Relaxed structures from a DFT study of P on O's site in Al2O3 (R-3c)

They can include metastable forms and reference structures, such as a clean host or a free molecule. Learned potentials proposed many of the starting structures, and made any amorphous part.

A periodic cell (Al76O113P, charge +1), relaxed in HSE06:
190
Lattice="4.7529 10.9763 -4.3267 7.1293 -9.6043 -4.3267 -11.8822 -1.372 -4.3267" pbc="T T T"
O -0.724 -1.475 -11.901
O 1.638 0.127 -11.911
O -0.932 1.387 -11.873
Al -0.002 0.005 -11.058
Al 0.022 -2.734 -10.575
Al -2.368 1.381 -10.55
Al 2.377 1.371 -10.593
O 3.309 -0.008 -9.767
O 5.483 1.246 -9.763
O -1.643 -5.344 -9.711
O -3.833 -4.093 -9.7
O 0.932 -4.115 -9.734
O 3.118 -2.86 -9.734
O -1.634 -2.84 -9.734
O -4.008 -1.263 -9.738
O 0.737 -1.256 -9.745
O 5.499 -1.281 -9.74
O -1.446 0.003 -9.73
O -4.009 1.258 -9.724
O 0.737 1.264 -9.733
O -1.64 2.867 -9.698
O 3.099 2.853 -9.742
O -3.82 4.125 -9.715
O 0.92 4.117 -9.713
O -1.642 5.384 -9.689
Al -4.78 -5.452 -8.854
Al 0.003 -5.482 -8.888
Al -2.367 -1.367 -8.892
Al 2.388 -1.371 -8.914
Al 7.141 -1.396 -8.888
Al -4.73 2.738 -8.891
Al 0.016 2.738 -8.889
Al 4.755 2.728 -8.927
Al -2.388 6.88 -8.895
Al -2.382 -4.111 -8.394
Al 2.367 -4.121 -8.408
Al -4.736 0.008 -8.415
Al 0.009 -0.01 -8.419
Al 4.775 -0.021 -8.44
Al 9.509 -0.001 -8.417
Al -2.358 4.119 -8.381
Al 2.39 4.11 -8.414
Al -4.758 8.25 -8.412
Al -4.765 -8.195 -8.33
O -0.937 -9.59 -7.604
O -3.108 -8.335 -7.565
O -0.743 -6.749 -7.58
O 1.445 -5.493 -7.572
O -5.497 -4.221 -7.553
O -0.731 -4.228 -7.564
O 3.997 -4.207 -7.563
O -3.103 -2.628 -7.562
O 1.641 -2.639 -7.581
O 6.408 -2.634 -7.564
O -5.659 -1.373 -7.583
O -0.917 -1.372 -7.574
O 3.843 -1.388 -7.597
O 8.589 -1.36 -7.576
O -3.1 -0.113 -7.572
O 1.676 -0.131 -7.614
O 6.412 -0.123 -7.579
O -5.469 1.49 -7.574
O -0.731 1.481 -7.582
O 4.056 1.464 -7.629
O 8.784 1.476 -7.566
O -3.276 2.744 -7.554
O 1.466 2.745 -7.554
O 6.229 2.727 -7.587
O -5.423 4.023 -7.564
O 4.048 4.006 -7.595
O -7.827 5.626 -7.568
O -5.656 6.871 -7.566
O -0.938 6.908 -7.581
O -3.111 8.127 -7.58
O -5.504 -6.732 -7.512
O -3.307 -5.474 -7.541
O -0.678 4.008 -7.492
O 8.756 4 -7.533
O -3.075 5.607 -7.544
O 1.636 5.557 -7.521
Al -7.141 1.387 -6.752
Al 2.42 1.355 -6.807
Al 4.777 5.49 -6.754
Al -0.049 5.585 -6.805
Al -2.387 9.614 -6.756
Al -7.146 -6.859 -6.699
Al -2.381 -6.852 -6.725
Al 2.353 -6.876 -6.732
Al -4.757 -2.741 -6.734
Al -0.006 -2.748 -6.732
Al 4.755 -2.731 -6.727
Al 9.536 -2.682 -6.711
Al -2.379 1.36 -6.726
Al 7.152 1.351 -6.734
Al -4.728 5.503 -6.715
Al 2.373 -9.618 -6.259
Al -7.143 -1.369 -6.264
Al -2.384 -1.379 -6.256
Al 2.369 -1.41 -6.285
Al 0.011 2.642 -6.254
Al 4.832 2.729 -6.308
Al 2.387 6.866 -6.262
Al -4.761 -5.487 -6.225
Al -0.006 -5.49 -6.249
Al 4.663 -5.424 -6.226
Al 7.143 -1.374 -6.246
Al -4.75 2.749 -6.242
Al -9.594 2.868 -6.208
Al -2.376 6.862 -6.237
Al 7.143 6.86 -6.245
O 3.179 0.044 -5.475
O 0.929 1.218 -5.531
O -8.653 1.402 -5.49
O 3.212 2.589 -5.515
O 3.088 -8.131 -5.404
O 0.912 -6.87 -5.419
O -1.657 -5.601 -5.4
O 3.062 -5.594 -5.396
O -8.779 -3.998 -5.407
O -4.032 -4.005 -5.389
O 0.717 -4.014 -5.405
O 5.454 -3.987 -5.381
O -6.217 -2.733 -5.419
O -1.465 -2.746 -5.411
O 3.289 -2.749 -5.406
O -8.8 -1.468 -5.429
O -4.036 -1.481 -5.413
O 0.724 -1.512 -5.42
O 5.498 -1.496 -5.414
O -6.432 0.125 -5.427
O -1.668 0.097 -5.412
O -3.841 1.368 -5.407
O 5.713 1.361 -5.428
O -6.411 2.636 -5.409
O -1.624 2.61 -5.379
O -4.011 4.227 -5.396
O 5.514 4.239 -5.431
O -1.376 5.442 -5.402
O 3.362 5.538 -5.447
O 0.745 6.653 -5.407
O 5.508 6.771 -5.401
O 3.103 8.337 -5.408
O 0.913 9.578 -5.418
O 5.546 -6.823 -5.315
O 7.786 -5.571 -5.314
O 0.886 3.838 -4.959
Al -2.375 -4.111 -4.576
Al 2.357 -4.111 -4.557
Al -9.537 0.022 -4.594
Al -4.783 0.001 -4.576
Al -0.031 -0.045 -4.576
Al 4.832 -0.022 -4.585
Al 2.759 4.119 -4.639
Al 4.754 8.253 -4.562
Al 4.711 -8.255 -4.525
Al -2.373 4.104 -4.546
Al 2.472 1.112 -4.217
Al 2.373 -6.861 -4.085
Al -0.003 -2.759 -4.092
Al -4.754 -2.717 -4.108
Al 4.735 -2.748 -4.078
Al -2.425 1.347 -4.085
Al -7.14 1.383 -4.102
Al 4.865 5.568 -4.076
Al 0.03 5.481 -3.995
P 1.356 2.846 -3.521
O -0.929 -4.125 -3.257
O -5.5 -1.26 -3.265
O 4.021 -1.26 -3.251
O 1.437 -0.08 -3.276
O 4.052 1.239 -3.286
O -5.496 1.256 -3.257
O 3.96 4.19 -3.279
O 1.655 -5.377 -3.244
O 3.827 -4.116 -3.227
O -3.118 -2.876 -3.239
O 1.643 -2.872 -3.241
O -0.746 -1.294 -3.246
O -3.332 -0.024 -3.247
O -0.851 1.181 -3.189
O -3.129 2.851 -3.236
O -1.019 4.158 -3.172
O 1.672 5.492 -3.191
Al -2.392 -1.38 -2.404
Al 2.371 -1.397 -2.397
Al -0.329 2.694 -2.228
Al -0.024 -0.027 -1.927
O 0.916 -1.37 -1.08
O -1.668 -0.122 -1.063
O 0.66 1.49 -1.071

A periodic cell (Al76O113P, net moment 1 μB), relaxed in HSE06:
190
Lattice="4.7529 10.9763 -4.3267 7.1293 -9.6043 -4.3267 -11.8822 -1.372 -4.3267" pbc="T T T"
O -0.726 -1.473 -11.899
O 1.646 0.115 -11.895
O -0.942 1.388 -11.87
Al -0.004 0.008 -11.055
Al 0.014 -2.733 -10.576
Al -2.375 1.379 -10.556
Al 2.376 1.374 -10.584
O 3.302 -0.004 -9.756
O 5.48 1.254 -9.756
O -1.632 -5.326 -9.704
O -3.828 -4.096 -9.709
O 0.927 -4.112 -9.734
O 3.109 -2.857 -9.74
O -1.639 -2.836 -9.735
O -4.013 -1.261 -9.738
O 0.732 -1.255 -9.739
O 5.486 -1.266 -9.741
O -1.452 0.004 -9.729
O -4.016 1.259 -9.726
O 0.73 1.264 -9.734
O -1.652 2.86 -9.714
O 3.102 2.857 -9.744
O -3.829 4.118 -9.723
O 0.92 4.119 -9.725
O -1.654 5.381 -9.712
Al -4.777 -5.452 -8.854
Al 0.014 -5.481 -8.883
Al -2.369 -1.364 -8.891
Al 2.384 -1.37 -8.914
Al 7.133 -1.382 -8.896
Al -4.745 2.741 -8.891
Al 0.001 2.746 -8.884
Al 4.75 2.734 -8.916
Al -2.379 6.864 -8.885
Al -2.377 -4.103 -8.396
Al 2.369 -4.114 -8.416
Al -4.736 0.008 -8.412
Al 0.007 0 -8.413
Al 4.765 -0.015 -8.435
Al 9.507 0.005 -8.418
Al -2.368 4.118 -8.394
Al 2.383 4.122 -8.418
Al -4.756 8.241 -8.41
Al -4.759 -8.204 -8.347
O -0.931 -9.601 -7.589
O -3.105 -8.339 -7.557
O -0.736 -6.743 -7.576
O 1.449 -5.488 -7.572
O -5.494 -4.224 -7.558
O -0.726 -4.221 -7.564
O 3.994 -4.21 -7.56
O -3.099 -2.626 -7.563
O 1.641 -2.636 -7.581
O 6.411 -2.637 -7.57
O -5.641 -1.388 -7.583
O -0.919 -1.368 -7.573
O 3.84 -1.391 -7.598
O 8.587 -1.348 -7.569
O -3.098 -0.108 -7.571
O 1.67 -0.121 -7.599
O 6.405 -0.119 -7.578
O -5.476 1.487 -7.575
O -0.725 1.484 -7.573
O 4.046 1.468 -7.622
O 8.776 1.481 -7.566
O -3.289 2.743 -7.56
O 1.459 2.748 -7.585
O 6.217 2.732 -7.582
O -5.449 4.017 -7.571
O -0.72 4.002 -7.553
O 4.041 4.01 -7.598
O -7.839 5.622 -7.569
O -3.096 5.602 -7.561
O 1.652 5.598 -7.568
O -5.665 6.868 -7.566
O -0.919 6.859 -7.564
O -3.106 8.121 -7.58
O -5.504 -6.737 -7.52
O -3.301 -5.468 -7.543
O 8.752 4.002 -7.546
Al -7.152 1.389 -6.761
Al 2.402 1.382 -6.797
Al -7.145 -6.862 -6.706
Al -2.379 -6.85 -6.724
Al 2.354 -6.873 -6.732
Al -4.748 -2.749 -6.723
Al -0.007 -2.743 -6.729
Al 4.762 -2.735 -6.736
Al 9.524 -2.684 -6.726
Al -2.367 1.372 -6.729
Al 7.139 1.359 -6.732
Al -4.74 5.496 -6.725
Al 0.005 5.488 -6.717
Al 4.759 5.49 -6.744
Al -2.385 9.606 -6.746
Al 2.368 -9.612 -6.258
Al -7.133 -1.376 -6.259
Al -2.384 -1.375 -6.252
Al 2.372 -1.409 -6.287
Al 7.145 -1.375 -6.255
Al 4.797 2.739 -6.286
Al 2.376 6.875 -6.261
Al -4.762 -5.49 -6.226
Al -0.006 -5.486 -6.248
Al 4.668 -5.428 -6.235
Al -4.756 2.745 -6.249
Al 0.022 2.726 -6.237
Al -9.558 2.885 -6.166
Al -2.365 6.854 -6.245
Al 7.132 6.85 -6.244
O 3.19 0.032 -5.478
O 0.933 1.281 -5.486
O 3.168 2.602 -5.516
O 3.087 -8.126 -5.406
O 0.912 -6.866 -5.418
O -1.652 -5.597 -5.408
O 3.064 -5.594 -5.4
O -8.779 -4.006 -5.406
O -4.032 -4.002 -5.399
O 0.719 -4.009 -5.407
O 5.457 -3.992 -5.388
O 3.289 -2.751 -5.407
O -6.214 -2.743 -5.409
O -1.464 -2.745 -5.411
O -8.797 -1.473 -5.427
O -4.033 -1.485 -5.41
O 0.722 -1.502 -5.426
O 5.503 -1.503 -5.417
O -6.419 0.116 -5.424
O -1.665 0.103 -5.413
O -8.606 1.401 -5.419
O -3.841 1.368 -5.408
O 5.706 1.363 -5.427
O -6.405 2.638 -5.409
O -1.634 2.622 -5.387
O -4.022 4.227 -5.401
O 0.764 4.223 -5.394
O 5.505 4.234 -5.43
O -1.444 5.48 -5.396
O 3.335 5.525 -5.439
O 0.737 6.745 -5.409
O 5.494 6.759 -5.402
O 3.102 8.345 -5.405
O 0.912 9.598 -5.413
O 5.558 -6.824 -5.339
O 7.799 -5.559 -5.299
Al -2.379 -4.115 -4.568
Al 2.357 -4.113 -4.556
Al -9.536 0.01 -4.578
Al -4.778 -0.008 -4.575
Al -0.026 -0.026 -4.573
Al 4.848 -0.031 -4.581
Al -2.379 4.115 -4.557
Al 2.527 4.141 -4.646
Al 4.751 8.24 -4.561
Al 4.715 -8.248 -4.53
Al 2.495 1.073 -4.215
Al 2.366 -6.861 -4.084
Al -0.005 -2.751 -4.089
Al 4.736 -2.756 -4.082
Al -4.759 -2.746 -4.084
Al -7.141 1.377 -4.101
Al -2.425 1.353 -4.094
Al 0.03 5.471 -4.057
Al 4.807 5.526 -4.087
O -0.923 -4.115 -3.253
O -5.496 -1.266 -3.257
O 1.437 -0.134 -3.289
O 4.093 1.21 -3.288
O -5.497 1.256 -3.254
O 3.913 4.175 -3.276
O 1.646 -5.381 -3.244
O 3.823 -4.123 -3.235
O -3.111 -2.858 -3.245
O 1.642 -2.882 -3.241
O -0.752 -1.29 -3.245
O 4.029 -1.274 -3.247
O -3.332 -0.015 -3.248
O -0.843 1.181 -3.201
P 1.557 2.698 -3.242
O -3.129 2.854 -3.239
O -1.002 4.149 -3.203
O 1.664 5.473 -3.214
Al -2.394 -1.372 -2.404
Al 2.376 -1.414 -2.393
Al -0.324 2.699 -2.277
Al -0.018 -0.031 -1.918
O 0.918 -1.382 -1.075
O -1.671 -0.118 -1.066
O 0.639 1.45 -1.003

A periodic cell (Al76O113P, charge -1), relaxed in HSE06:
190
Lattice="4.7529 10.9763 -4.3267 7.1293 -9.6043 -4.3267 -11.8822 -1.372 -4.3267" pbc="T T T"
O -0.725 -1.479 -11.881
O 1.654 0.123 -11.884
O -0.921 1.396 -11.861
Al 0 0.008 -11.051
Al 0.004 -2.745 -10.591
Al -2.385 1.366 -10.555
Al 2.373 1.373 -10.576
O 0.927 -4.123 -9.751
O 3.11 -2.862 -9.752
O -1.646 -5.373 -9.739
O -3.828 -4.114 -9.732
O -1.646 -2.852 -9.735
O -4.032 -1.257 -9.72
O 0.728 -1.26 -9.743
O 5.47 -1.265 -9.734
O -1.455 0.002 -9.727
O 3.296 -0.007 -9.743
O -4.033 1.268 -9.718
O 0.728 1.264 -9.735
O 5.447 1.266 -9.727
O 3.098 2.849 -9.733
O -1.655 2.858 -9.729
O -3.834 4.117 -9.736
O 0.915 4.113 -9.74
O -1.649 5.372 -9.736
Al -4.743 -5.483 -8.892
Al 0.005 -5.484 -8.909
Al -2.378 -1.368 -8.879
Al 2.374 -1.384 -8.915
Al 7.104 -1.383 -8.866
Al -4.756 2.749 -8.887
Al -0.001 2.745 -8.894
Al 4.736 2.746 -8.884
Al -2.391 6.851 -8.901
Al -4.75 -8.226 -8.4
Al -2.366 -4.111 -8.412
Al 2.388 -4.13 -8.433
Al -4.749 0.002 -8.4
Al 0.006 0.005 -8.419
Al 4.745 -0.002 -8.414
Al 9.504 0.026 -8.368
Al -2.379 4.115 -8.412
Al 2.373 4.112 -8.414
Al -4.754 8.231 -8.411
O -0.923 -9.6 -7.569
O -3.099 -8.335 -7.566
O -5.468 -6.744 -7.563
O -0.736 -6.749 -7.58
O -3.291 -5.484 -7.574
O 1.464 -5.503 -7.591
O -5.471 -4.224 -7.572
O -0.701 -4.239 -7.601
O 4.03 -4.234 -7.578
O 1.671 -2.652 -7.625
O -3.105 -2.63 -7.581
O 6.401 -2.633 -7.568
O -5.665 -1.373 -7.561
O -0.918 -1.367 -7.59
O 3.845 -1.385 -7.584
O -3.109 -0.112 -7.575
O 1.67 -0.104 -7.609
O 6.379 -0.112 -7.554
O -5.478 1.488 -7.567
O -0.722 1.496 -7.589
O 4.023 1.478 -7.573
O -3.3 2.747 -7.572
O 1.457 2.746 -7.579
O 6.2 2.737 -7.563
O -5.482 4.005 -7.58
O -0.731 4.007 -7.575
O 4.021 3.975 -7.566
O 8.766 4.007 -7.558
O -7.855 5.6 -7.562
O -3.114 5.591 -7.58
O 1.625 5.566 -7.571
O -0.952 6.844 -7.576
O -5.674 6.853 -7.569
O -3.111 8.115 -7.573
O 8.56 -1.353 -7.542
O 8.753 1.492 -7.518
Al 0.025 -2.732 -6.776
Al -7.117 -6.869 -6.724
Al -2.381 -6.859 -6.729
Al 2.387 -6.852 -6.737
Al 4.766 -2.758 -6.731
Al -4.737 -2.741 -6.73
Al 9.505 -2.732 -6.731
Al -7.119 1.378 -6.728
Al -2.378 1.375 -6.733
Al 2.379 1.37 -6.742
Al 7.116 1.369 -6.709
Al 4.754 5.446 -6.719
Al -4.758 5.488 -6.741
Al -0.011 5.488 -6.73
Al -2.394 9.595 -6.732
Al -4.755 -5.49 -6.253
Al -0.003 -5.514 -6.278
Al 4.771 -5.493 -6.257
Al -7.13 -1.372 -6.251
Al 2.425 -1.378 -6.289
Al -9.494 2.754 -6.251
Al -0.004 2.754 -6.258
Al -2.38 6.853 -6.257
Al 7.138 6.859 -6.258
Al 2.302 -9.546 -6.241
Al -2.343 -1.381 -6.217
Al 7.133 -1.366 -6.234
Al -4.748 2.741 -6.246
Al 4.752 2.732 -6.245
Al 2.367 6.84 -6.243
O 0.804 -4.075 -5.452
O -1.451 -2.854 -5.518
O 0.806 -1.512 -5.544
O -1.646 0.175 -5.485
O 3.077 -8.104 -5.386
O 0.911 -6.863 -5.404
O 5.676 -6.835 -5.374
O -1.655 -5.622 -5.425
O 3.126 -5.616 -5.417
O 7.869 -5.585 -5.408
O -8.771 -4.011 -5.419
O -4.038 -4.014 -5.416
O 5.498 -4.005 -5.413
O 3.336 -2.755 -5.429
O -6.21 -2.749 -5.409
O -8.756 -1.473 -5.397
O -4.01 -1.489 -5.389
O 5.492 -1.484 -5.401
O -6.398 0.115 -5.405
O 3.135 0.117 -5.439
O -8.581 1.376 -5.408
O -3.841 1.379 -5.403
O 0.949 1.395 -5.443
O 5.676 1.373 -5.4
O -6.403 2.636 -5.415
O 3.114 2.639 -5.403
O -1.647 2.652 -5.422
O -4.022 4.226 -5.414
O 0.726 4.226 -5.404
O 5.479 4.224 -5.407
O -1.463 5.485 -5.411
O 3.296 5.475 -5.4
O 0.707 6.738 -5.393
O 5.468 6.758 -5.427
O 0.821 9.635 -5.365
O 3.006 8.292 -5.298
Al 0.092 -0.001 -4.667
Al -2.393 -4.131 -4.573
Al 2.468 -4.144 -4.577
Al -9.493 -0.001 -4.559
Al -4.757 0.01 -4.561
Al 4.758 -0.004 -4.563
Al -2.372 4.106 -4.568
Al 2.375 4.12 -4.561
Al 4.728 8.256 -4.599
Al 4.73 -8.195 -4.527
Al 0.119 -3.014 -4.161
Al 2.36 -6.871 -4.083
Al -4.796 -2.762 -4.095
Al 4.772 -2.737 -4.083
Al -2.337 1.346 -4.067
Al -7.141 1.377 -4.091
Al 2.416 1.397 -4.087
Al 0.002 5.493 -4.091
Al 4.748 5.502 -4.083
O -0.944 -4.263 -3.286
O 3.881 -4.143 -3.26
O 1.754 -2.919 -3.282
O 1.562 0.058 -3.269
O 4.059 1.275 -3.251
O 1.657 -5.396 -3.242
O -3.223 -2.946 -3.204
P -0.792 -1.373 -3.245
O -5.509 -1.262 -3.245
O 4.035 -1.259 -3.246
O -3.405 0.057 -3.21
O -5.526 1.286 -3.231
O -0.723 1.379 -3.221
O -3.097 2.855 -3.246
O 1.668 2.879 -3.243
O -0.916 4.145 -3.238
O 3.841 4.124 -3.24
O 1.651 5.389 -3.245
Al 2.344 -1.353 -2.424
Al 0.015 2.786 -2.401
Al -2.669 -1.403 -2.33
Al -0.043 0.077 -1.823
O 0.976 -1.339 -1.006
O 0.74 1.518 -1.048
O -1.709 -0.06 -0.946

A periodic cell (Al76O113P, charge +1), relaxed in DD-r2SCAN (32.2% exact exchange):
190
Lattice="4.7188 10.8976 -4.2966 7.0782 -9.5354 -4.2966 -11.797 -1.3622 -4.2966" pbc="T T T"
O -0.72 -1.464 -11.819
O 1.625 0.126 -11.829
O -0.926 1.377 -11.791
Al -0.004 0.005 -10.981
Al 0.02 -2.714 -10.503
Al -2.353 1.371 -10.478
Al 2.359 1.362 -10.521
O 0.923 -4.085 -9.668
O -1.623 -2.818 -9.667
O 3.095 -2.839 -9.667
O -3.981 -1.255 -9.671
O 5.458 -1.272 -9.673
O 0.731 -1.248 -9.678
O -1.438 0.003 -9.663
O 3.283 -0.007 -9.7
O -3.981 1.249 -9.657
O 5.443 1.238 -9.696
O 0.731 1.255 -9.666
O 3.076 2.832 -9.675
O -1.632 -5.305 -9.644
O -3.807 -4.064 -9.634
O -1.629 2.846 -9.631
O -3.794 4.095 -9.648
O 0.912 4.088 -9.647
O -1.632 5.346 -9.623
Al 2.37 -1.361 -8.852
Al 4.72 2.708 -8.865
Al -4.747 -5.412 -8.793
Al 0.002 -5.442 -8.826
Al -2.352 -1.357 -8.83
Al 7.088 -1.385 -8.827
Al -4.697 2.719 -8.829
Al 0.014 2.719 -8.828
Al -2.372 6.831 -8.833
Al 2.349 -4.091 -8.352
Al -4.703 0.008 -8.358
Al 0.008 -0.01 -8.362
Al 4.739 -0.021 -8.383
Al 9.44 0 -8.36
Al 2.372 4.08 -8.358
Al -4.725 8.191 -8.356
Al -4.733 -8.137 -8.274
Al -2.366 -4.081 -8.338
Al -2.343 4.089 -8.325
O -0.931 -9.521 -7.552
O 1.662 -0.129 -7.562
O 4.025 1.454 -7.577
O -3.088 -8.274 -7.513
O -5.466 -6.684 -7.461
O -0.739 -6.701 -7.529
O 1.434 -5.453 -7.52
O -3.284 -5.434 -7.49
O -5.459 -4.19 -7.501
O -0.727 -4.196 -7.512
O 3.966 -4.176 -7.511
O -3.082 -2.61 -7.51
O 1.628 -2.621 -7.529
O 6.36 -2.615 -7.512
O -5.619 -1.363 -7.531
O -0.911 -1.362 -7.521
O 3.814 -1.378 -7.546
O 8.527 -1.35 -7.524
O -3.08 -0.112 -7.52
O 6.364 -0.121 -7.527
O -5.432 1.479 -7.522
O -0.727 1.47 -7.53
O 8.719 1.465 -7.513
O -3.253 2.725 -7.502
O 1.454 2.725 -7.503
O 6.184 2.708 -7.535
O -5.386 3.995 -7.512
O 4.018 3.978 -7.543
O 8.691 3.972 -7.482
O 1.623 5.517 -7.47
O -7.773 5.585 -7.516
O -3.055 5.566 -7.492
O -5.616 6.822 -7.514
O -0.932 6.858 -7.529
O -3.091 8.07 -7.528
O -0.675 3.98 -7.441
Al 2.401 1.344 -6.761
Al -0.049 5.544 -6.756
Al -7.096 -6.809 -6.653
Al -2.365 -6.803 -6.678
Al 2.334 -6.826 -6.685
Al -4.724 -2.721 -6.687
Al -0.008 -2.729 -6.685
Al 4.719 -2.711 -6.68
Al 9.467 -2.662 -6.664
Al 7.099 1.342 -6.687
Al -7.091 1.377 -6.706
Al -2.364 1.35 -6.679
Al -4.696 5.464 -6.669
Al 4.742 5.451 -6.707
Al -2.371 9.545 -6.709
Al 4.795 2.71 -6.265
Al 2.354 -9.548 -6.217
Al -0.007 -5.45 -6.207
Al -4.728 -5.447 -6.183
Al 4.628 -5.385 -6.183
Al -7.093 -1.359 -6.223
Al -2.369 -1.369 -6.213
Al 2.351 -1.4 -6.243
Al 7.09 -1.363 -6.204
Al 0.009 2.624 -6.213
Al -4.718 2.729 -6.201
Al -9.525 2.848 -6.166
Al -2.36 6.813 -6.195
Al 2.369 6.817 -6.219
Al 7.09 6.811 -6.203
O 0.921 1.208 -5.495
O -8.592 1.392 -5.452
O 3.187 2.572 -5.478
O 3.065 -8.073 -5.368
O 0.903 -6.82 -5.382
O -1.646 -5.561 -5.363
O 3.039 -5.553 -5.36
O -8.717 -3.969 -5.371
O -4.004 -3.976 -5.352
O 0.711 -3.986 -5.368
O -6.175 -2.714 -5.382
O -1.457 -2.727 -5.374
O 3.263 -2.729 -5.369
O -8.738 -1.456 -5.392
O -4.009 -1.469 -5.376
O 0.718 -1.501 -5.383
O 5.458 -1.485 -5.377
O 3.156 0.043 -5.439
O -6.386 0.123 -5.39
O -1.657 0.096 -5.375
O -3.815 1.359 -5.37
O 5.669 1.352 -5.391
O -6.365 2.618 -5.372
O -3.983 4.196 -5.359
O 5.473 4.208 -5.393
O -1.369 5.403 -5.365
O 3.336 5.499 -5.41
O 0.739 6.606 -5.369
O 5.467 6.723 -5.365
O 3.079 8.277 -5.37
O 0.904 9.51 -5.381
O 5.504 -6.773 -5.278
O 7.729 -5.53 -5.278
O 5.414 -3.958 -5.344
O -1.613 2.592 -5.342
O 0.877 3.812 -4.929
Al -9.471 0.021 -4.562
Al 4.795 -0.022 -4.554
Al 2.735 4.092 -4.607
Al 4.676 -8.195 -4.493
Al -2.359 -4.082 -4.543
Al 2.339 -4.081 -4.525
Al -4.75 0.001 -4.544
Al -0.032 -0.045 -4.544
Al -2.358 4.075 -4.514
Al 4.719 8.194 -4.531
Al 2.454 1.104 -4.191
Al 2.355 -6.811 -4.058
Al -4.722 -2.698 -4.08
Al -0.004 -2.739 -4.065
Al 4.7 -2.728 -4.051
Al -2.41 1.337 -4.058
Al -7.09 1.374 -4.075
Al 0.027 5.443 -3.969
Al 4.828 5.529 -4.05
P 1.341 2.827 -3.502
O 1.426 -0.08 -3.255
O 4.021 1.231 -3.265
O 3.93 4.16 -3.256
O 1.642 -5.339 -3.222
O -0.923 -4.095 -3.235
O 3.799 -4.086 -3.206
O -3.098 -2.855 -3.217
O 1.629 -2.851 -3.22
O -5.462 -1.251 -3.243
O -0.743 -1.285 -3.224
O 3.99 -1.251 -3.23
O -3.309 -0.024 -3.225
O -5.459 1.248 -3.236
O -0.848 1.172 -3.166
O -3.109 2.83 -3.214
O 1.659 5.454 -3.171
O -1.014 4.128 -3.149
Al -2.376 -1.37 -2.387
Al 2.352 -1.387 -2.38
Al -0.328 2.675 -2.211
Al -0.026 -0.026 -1.915
O 0.908 -1.36 -1.074
O -1.658 -0.121 -1.057
O 0.652 1.479 -1.064
